Relaxed structures: La2Ni2O5

In La2Ni2O5, a fraction x of the La atoms was replaced by Y. Every composition used one cell of 18 atoms with 4 of these sites, and the atoms and the lattice relaxed.

La2Ni2O5 (P42/m), relaxed in PBEsol (our DFT code):
{"group": "P4_2/m", "cell": {"a": 6.574, "c": 5.334}, "sites": [["La", "4j", 0.1088, 0.2701, 0], ["Ni", "4j", 0.3288, 0.4124, 0.5], ["O", "2e", 0, 0, 0.25], ["O", "8k", 0.2224, 0.5864, 0.2445]]}

La2Ni2O5 (P42/m), relaxed in r2SCAN (our DFT code):
{"group": "P4_2/m", "cell": {"a": 6.633, "c": 5.366}, "sites": [["La", "4j", 0.1089, 0.2699, 0], ["Ni", "4j", 0.3281, 0.4124, 0.5], ["O", "2e", 0, 0, 0.25], ["O", "8k", 0.224, 0.5867, 0.2446]]}

La2Ni2O5 (P42/m), relaxed in LDA+U (VASP):
{"group": "P4_2/m", "cell": {"a": 6.502, "c": 5.264}, "sites": [["La", "4j", 0.1066, 0.2731, 0], ["Ni", "4j", 0.3291, 0.4144, 0.5], ["O", "2e", 0, 0, 0.25], ["O", "8k", 0.2258, 0.588, 0.2448]]}

La2Ni2O5 (P42/m), relaxed in r2SCAN+rVV10 (our DFT code):
{"group": "P4_2/m", "cell": {"a": 6.606, "c": 5.35}, "sites": [["La", "4j", 0.1075, 0.2705, 0], ["Ni", "4j", 0.3277, 0.4123, 0.5], ["O", "2e", 0, 0, 0.25], ["O", "8k", 0.2234, 0.587, 0.2448]]}

La2Ni2O5 (P42/m), relaxed in TM (VASP):
{"group": "P4_2/m", "cell": {"a": 6.608, "c": 5.381}, "sites": [["La", "4j", 0.1087, 0.2697, 0], ["Ni", "4j", 0.3281, 0.4119, 0.5], ["O", "2e", 0, 0, 0.25], ["O", "8k", 0.2204, 0.5864, 0.2446]]}

La2Ni2O5 (P42/m), relaxed in r2SCAN0 (our DFT code):
{"group": "P4_2/m", "cell": {"a": 6.601, "c": 5.361}, "sites": [["La", "4j", 0.1083, 0.2706, 0], ["Ni", "4j", 0.3244, 0.4123, 0.5], ["O", "2e", 0, 0, 0.25], ["O", "8k", 0.2247, 0.5888, 0.2442]]}

La3YNi4O10 (Pm), relaxed in PBEsol (our DFT code):
{"group": "Pm", "cell": {"a": 6.463, "b": 5.311, "c": 6.519, "beta": 91.04}, "sites": [["La", "1a", 0.2707, 0, 0.1056], ["La", "1b", 0.1068, 0.5, 0.7302], ["La", "1b", 0.8892, 0.5, 0.2642], ["Ni", "1a", 0.3312, 0, 0.5913], ["Ni", "1a", 0.6722, 0, 0.4127], ["Ni", "1b", 0.4114, 0.5, 0.3279], ["Ni", "1b", 0.5917, 0.5, 0.6783], ["O", "2c", 0.221, 0.255, 0.4144], ["O", "2c", 0.423, 0.2409, 0.7862], ["O", "2c", 0.5856, 0.2421, 0.2196], ["O", "2c", 0.7799, 0.2508, 0.5932], ["O", "2c", 0.9863, 0.2464, 0.9931], ["Y", "1a", 0.7352, 0, 0.8767]]}

La3YNi4O10 (Pm), relaxed in r2SCAN (our DFT code):
{"group": "Pm", "cell": {"a": 6.516, "b": 5.342, "c": 6.575, "beta": 91.11}, "sites": [["La", "1a", 0.2711, 0, 0.1057], ["La", "1b", 0.1061, 0.5, 0.73], ["La", "1b", 0.889, 0.5, 0.2632], ["Ni", "1a", 0.3309, 0, 0.5915], ["Ni", "1a", 0.6733, 0, 0.4127], ["Ni", "1b", 0.4114, 0.5, 0.3274], ["Ni", "1b", 0.5919, 0.5, 0.6793], ["O", "2c", 0.2228, 0.2551, 0.4143], ["O", "2c", 0.4228, 0.2409, 0.7849], ["O", "2c", 0.5859, 0.2423, 0.2213], ["O", "2c", 0.7784, 0.2508, 0.5938], ["O", "2c", 0.9859, 0.2462, 0.9927], ["Y", "1a", 0.7348, 0, 0.8762]]}

LaYNi2O5 (Pm), relaxed in PBEsol (our DFT code):
{"group": "Pm", "cell": {"a": 6.401, "b": 5.283, "c": 6.401, "beta": 90.33}, "sites": [["La", "1a", 0.8959, 0, 0.2693], ["La", "1b", 0.7336, 0.5, 0.8924], ["Ni", "1a", 0.4054, 0, 0.3239], ["Ni", "1a", 0.5886, 0, 0.675], ["Ni", "1b", 0.3206, 0.5, 0.5909], ["Ni", "1b", 0.6712, 0.5, 0.4096], ["O", "2c", 0.0193, 0.25, 0.9936], ["O", "2c", 0.2129, 0.2463, 0.413], ["O", "2c", 0.4061, 0.2534, 0.7837], ["O", "2c", 0.5766, 0.2591, 0.2137], ["O", "2c", 0.7842, 0.2414, 0.5873], ["Y", "1a", 0.1205, 0, 0.7403], ["Y", "1b", 0.2659, 0.5, 0.1161]]}

LaYNi2O5 (Pm), relaxed in r2SCAN (our DFT code):
{"group": "Pm", "cell": {"a": 6.446, "b": 5.313, "c": 6.455, "beta": 90.3}, "sites": [["La", "1a", 0.2698, 0, 0.8966], ["La", "1b", 0.8925, 0.5, 0.7344], ["Ni", "1a", 0.3232, 0, 0.4051], ["Ni", "1a", 0.6761, 0, 0.5882], ["Ni", "1b", 0.4093, 0.5, 0.6713], ["Ni", "1b", 0.591, 0.5, 0.3193], ["O", "2c", 0.2151, 0.2591, 0.5768], ["O", "2c", 0.4124, 0.2463, 0.2141], ["O", "2c", 0.5874, 0.2416, 0.7819], ["O", "2c", 0.7827, 0.2534, 0.4056], ["O", "2c", 0.9935, 0.25, 0.02], ["Y", "1a", 0.7406, 0, 0.1216], ["Y", "1b", 0.1151, 0.5, 0.2668]]}

LaYNi2O5 (Pm), relaxed in LDA+U (VASP):
{"group": "Pm", "cell": {"a": 6.32, "b": 5.214, "c": 6.333, "beta": 90.26}, "sites": [["La", "1a", 0.2718, 0, 0.8979], ["La", "1b", 0.8939, 0.5, 0.7317], ["Ni", "1a", 0.3243, 0, 0.4065], ["Ni", "1a", 0.675, 0, 0.5864], ["Ni", "1b", 0.4113, 0.5, 0.6699], ["Ni", "1b", 0.59, 0.5, 0.3202], ["O", "2c", 0.2172, 0.2589, 0.578], ["O", "2c", 0.4122, 0.2465, 0.2157], ["O", "2c", 0.5875, 0.2415, 0.78], ["O", "2c", 0.7816, 0.2534, 0.4059], ["O", "2c", 0.993, 0.2501, 0.0193], ["Y", "1a", 0.7369, 0, 0.1204], ["Y", "1b", 0.1138, 0.5, 0.2692]]}

LaYNi2O5 (Pm), relaxed in r2SCAN+rVV10 (our DFT code):
{"group": "Pm", "cell": {"a": 6.421, "b": 5.299, "c": 6.429, "beta": 90.31}, "sites": [["La", "1a", 0.2693, 0, 0.8969], ["La", "1b", 0.8934, 0.5, 0.734], ["Ni", "1a", 0.3231, 0, 0.405], ["Ni", "1a", 0.6768, 0, 0.5886], ["Ni", "1b", 0.4096, 0.5, 0.672], ["Ni", "1b", 0.5914, 0.5, 0.319], ["O", "2c", 0.2149, 0.259, 0.5768], ["O", "2c", 0.4125, 0.2465, 0.2136], ["O", "2c", 0.5878, 0.2414, 0.7832], ["O", "2c", 0.7835, 0.2533, 0.4054], ["O", "2c", 0.9931, 0.25, 0.0199], ["Y", "1a", 0.739, 0, 0.1198], ["Y", "1b", 0.1137, 0.5, 0.2673]]}

LaYNi2O5 (Pm), relaxed in r2SCAN0 (our DFT code):
{"group": "Pm", "cell": {"a": 6.417, "b": 5.304, "c": 6.423, "beta": 90.28}, "sites": [["La", "1a", 0.2716, 0, 0.8981], ["La", "1b", 0.893, 0.5, 0.7339], ["Ni", "1a", 0.319, 0, 0.4049], ["Ni", "1a", 0.6797, 0, 0.5879], ["Ni", "1b", 0.4093, 0.5, 0.6743], ["Ni", "1b", 0.5913, 0.5, 0.3148], ["O", "2c", 0.216, 0.2597, 0.5794], ["O", "2c", 0.41, 0.246, 0.215], ["O", "2c", 0.5891, 0.2414, 0.7806], ["O", "2c", 0.7819, 0.2536, 0.4039], ["O", "2c", 0.994, 0.25, 0.0195], ["Y", "1a", 0.7407, 0, 0.121], ["Y", "1b", 0.1133, 0.5, 0.2681]]}

LaY3Ni4O10 (Pm), relaxed in PBEsol (our DFT code):
{"group": "Pm", "cell": {"a": 6.297, "b": 5.253, "c": 6.31, "beta": 90.39}, "sites": [["La", "1b", 0.2669, 0.5, 0.8934], ["Ni", "1a", 0.4095, 0, 0.6736], ["Ni", "1a", 0.5934, 0, 0.3227], ["Ni", "1b", 0.3191, 0.5, 0.4078], ["Ni", "1b", 0.6843, 0.5, 0.5902], ["O", "2c", 0.2064, 0.237, 0.5807], ["O", "2c", 0.4119, 0.2537, 0.2141], ["O", "2c", 0.5971, 0.2534, 0.7846], ["O", "2c", 0.7931, 0.2428, 0.4103], ["O", "2c", 0.9881, 0.2455, 0.0058], ["Y", "1a", 0.1071, 0, 0.2671], ["Y", "1a", 0.8881, 0, 0.7376], ["Y", "1b", 0.7383, 0.5, 0.1165]]}

LaY3Ni4O10 (Pm), relaxed in r2SCAN (our DFT code):
{"group": "Pm", "cell": {"a": 6.339, "b": 5.282, "c": 6.356, "beta": 90.41}, "sites": [["La", "1b", 0.2666, 0.5, 0.8943], ["Ni", "1a", 0.4096, 0, 0.674], ["Ni", "1a", 0.5936, 0, 0.3215], ["Ni", "1b", 0.3183, 0.5, 0.4079], ["Ni", "1b", 0.6859, 0.5, 0.5898], ["O", "2c", 0.2077, 0.2371, 0.5813], ["O", "2c", 0.4113, 0.2538, 0.2157], ["O", "2c", 0.5979, 0.2536, 0.7828], ["O", "2c", 0.7922, 0.2428, 0.4093], ["O", "2c", 0.9879, 0.2453, 0.0061], ["Y", "1a", 0.106, 0, 0.2681], ["Y", "1a", 0.888, 0, 0.7379], ["Y", "1b", 0.7381, 0.5, 0.116]]}

Y2Ni2O5 (P42/m), relaxed in PBEsol (our DFT code):
{"group": "P4_2/m", "cell": {"a": 6.209, "c": 5.219}, "sites": [["Ni", "4j", 0.3176, 0.4078, 0.5], ["O", "2e", 0, 0, 0.25], ["O", "8k", 0.2067, 0.5912, 0.2425], ["Y", "4j", 0.1093, 0.2633, 0]]}

Y2Ni2O5 (P42/m), relaxed in r2SCAN (our DFT code):
{"group": "P4_2/m", "cell": {"a": 6.248, "c": 5.246}, "sites": [["Ni", "4j", 0.3165, 0.408, 0.5], ["O", "2e", 0, 0, 0.25], ["O", "8k", 0.208, 0.5921, 0.2425], ["Y", "4j", 0.1084, 0.2635, 0]]}

Y2Ni2O5 (P42/m), relaxed in LDA+U (VASP):
{"group": "P4_2/m", "cell": {"a": 6.128, "c": 5.151}, "sites": [["Ni", "4j", 0.3178, 0.4088, 0.5], ["O", "2e", 0, 0, 0.25], ["O", "8k", 0.2095, 0.5912, 0.2425], ["Y", "4j", 0.1084, 0.2658, 0]]}

Y2Ni2O5 (P42/m), relaxed in r2SCAN+rVV10 (our DFT code):
{"group": "P4_2/m", "cell": {"a": 6.226, "c": 5.234}, "sites": [["Ni", "4j", 0.3162, 0.4076, 0.5], ["O", "2e", 0, 0, 0.25], ["O", "8k", 0.2073, 0.5918, 0.2426], ["Y", "4j", 0.1081, 0.2638, 0]]}

Y2Ni2O5 (P42/m), relaxed in TM (VASP):
{"group": "P4_2/m", "cell": {"a": 6.241, "c": 5.264}, "sites": [["Ni", "4j", 0.3172, 0.4068, 0.5], ["O", "2e", 0, 0, 0.25], ["O", "8k", 0.2048, 0.5904, 0.2424], ["Y", "4j", 0.1097, 0.2633, 0]]}

Y2Ni2O5 (P42/m), relaxed in r2SCAN0 (our DFT code):
{"group": "P4_2/m", "cell": {"a": 6.216, "c": 5.234}, "sites": [["Ni", "4j", 0.3124, 0.4079, 0.5], ["O", "2e", 0, 0, 0.25], ["O", "8k", 0.2089, 0.5939, 0.2421], ["Y", "4j", 0.107, 0.2644, 0]]}
